Relaxed structures: Fm-3m NaBr(100) on P4/nmm LaCuOSe(102)

3 cells of NaBr(100) on 1 of LaCuOSe(102), with [011] along [010]; the film is strained by −2.9% and −4.7% in the plane and +1.5% along its normal. The learned potential PET-MAD placed the film on the substrate, for up to three pairs of terminations. DFT then relaxed up to 6 Å on each side of the interface, with the rest of the substrate held and the rest of the film rigid, and the same atoms of each slab alone.

The interface (21 Br, 14 Cu, 14 La, 21 Na, 14 O and 14 Se atoms), relaxed in r2SCAN+rVV10:
98
Lattice="4.0426 0 0 0 11.9122 0 0 0 53.76" pbc="T T F"
O 0 1.399 7.027
Se 4.042 9.895 7.385
Cu 0.002 7.51 7.545
La 4.041 3.62 7.703
La 2.017 0.488 7.776
Se 2.021 6.237 7.782
O 2.021 2.746 8.47
Cu 2.023 8.868 8.47
Cu 0.005 10.063 9.85
O 4.042 4.103 9.954
Se 0.002 0.611 10.409
La 4.042 6.408 10.577
La 2.019 3.207 10.824
Se 2.024 8.999 10.935
O 2.022 5.494 11.407
Cu 2.024 11.438 11.387
Cu 0 0.937 12.885
O 0 6.893 12.885
Se 0 3.389 13.371
La 0 9.172 13.53
La 2.021 5.986 13.723
Se 2.021 11.77 13.883
Cu 2.021 2.309 14.369
O 2.021 8.265 14.369
Cu 0 3.681 15.854
O 0 9.637 15.854
Se 0 6.133 16.34
La 0 0.004 16.499
La 2.021 8.729 16.692
Se 2.021 2.601 16.851
Cu 2.021 5.053 17.338
O 2.021 11.009 17.338
O 0 0.469 18.822
Cu 0 6.425 18.822
Se 0 8.876 19.309
La 0 2.748 19.468
La 2.021 11.473 19.661
Se 2.021 5.345 19.82
O 2.021 1.84 20.307
Cu 2.021 7.797 20.307
O 0.001 3.24 21.781
Cu 0 9.155 21.814
Se 0.001 11.613 22.238
La 0.001 5.522 22.419
La 2.022 2.313 22.617
Se 2.022 8.083 22.819
O 2.022 4.615 23.271
Cu 2.022 10.536 23.298
Cu 0.001 11.729 24.7
O 0.002 5.971 24.789
Se 0.001 2.416 25.325
Cu 2.022 1.181 25.64
La 2.023 5.051 25.554
La 0.002 8.196 25.553
Se 2.023 10.716 25.778
O 2.023 7.266 26.334
Br 0.005 4.9 28.384
Na 2.026 7.015 28.651
Na 2.027 10.926 28.706
Na 2.028 2.815 28.813
Br 0.005 8.93 28.777
Br 0.006 0.936 28.936
Br 2.029 2.973 31.749
Na 0.007 4.929 31.749
Br 2.028 6.886 31.662
Na 0.007 8.898 31.745
Na 0.007 0.934 31.792
Br 2.028 10.859 31.796
Br 0.007 0.951 34.745
Na 2.028 2.936 34.745
Br 0.007 4.921 34.745
Na 2.028 6.907 34.745
Br 0.007 8.892 34.745
Na 2.028 10.877 34.745
Na 0.007 0.951 37.735
Br 2.028 2.936 37.735
Na 0.007 4.921 37.735
Br 2.028 6.907 37.735
Na 0.007 8.892 37.735
Br 2.028 10.877 37.735
Br 0.007 0.951 40.725
Na 2.028 2.936 40.725
Br 0.007 4.921 40.725
Na 2.028 6.907 40.725
Br 0.007 8.892 40.725
Na 2.028 10.877 40.725
Na 0.014 0.951 43.737
Br 2.033 2.934 43.694
Na 0.014 4.922 43.737
Br 2.033 6.905 43.694
Na 0.014 8.893 43.737
Br 2.033 10.876 43.694
Na 2.032 2.933 46.628
Na 2.032 6.904 46.628
Na 2.032 10.875 46.628
Br 0.011 0.947 46.785
Br 0.011 4.918 46.785
Br 0.011 8.888 46.785

The strained slab of Fm-3m NaBr(100) alone (21 Br and 21 Na atoms), relaxed in r2SCAN+rVV10:
42
Lattice="4.0426 0 0 0 11.9122 0 0 0 32" pbc="T T F"
Br 0.018 0.955 6.955
Br 0.018 4.925 6.954
Br 0.019 8.896 6.954
Na 2.041 2.942 7.116
Na 2.039 6.913 7.116
Na 2.041 10.882 7.115
Na 0.015 0.957 9.986
Br 2.035 2.941 10.038
Na 0.016 4.927 9.982
Br 2.036 6.91 10.037
Na 0.016 8.898 9.99
Br 2.039 10.882 10.037
Br 0.014 0.959 13.006
Na 2.035 2.944 13.006
Br 0.014 4.929 13.006
Na 2.035 6.915 13.006
Br 0.014 8.9 13.006
Na 2.035 10.886 13.006
Na 0.014 0.959 15.996
Br 2.035 2.944 15.996
Na 0.014 4.929 15.996
Br 2.035 6.915 15.996
Na 0.014 8.9 15.996
Br 2.035 10.886 15.996
Br 0.014 0.959 18.986
Na 2.035 2.944 18.986
Br 0.014 4.929 18.986
Na 2.035 6.915 18.986
Br 0.014 8.9 18.986
Na 2.035 10.886 18.986
Na 0.021 0.96 21.999
Br 2.04 2.943 21.956
Na 0.021 4.93 21.999
Br 2.04 6.913 21.956
Na 0.021 8.901 21.999
Br 2.04 10.884 21.956
Na 2.039 2.942 24.89
Na 2.039 6.912 24.89
Na 2.039 10.883 24.89
Br 0.018 0.955 25.046
Br 0.018 4.926 25.046
Br 0.018 8.897 25.046
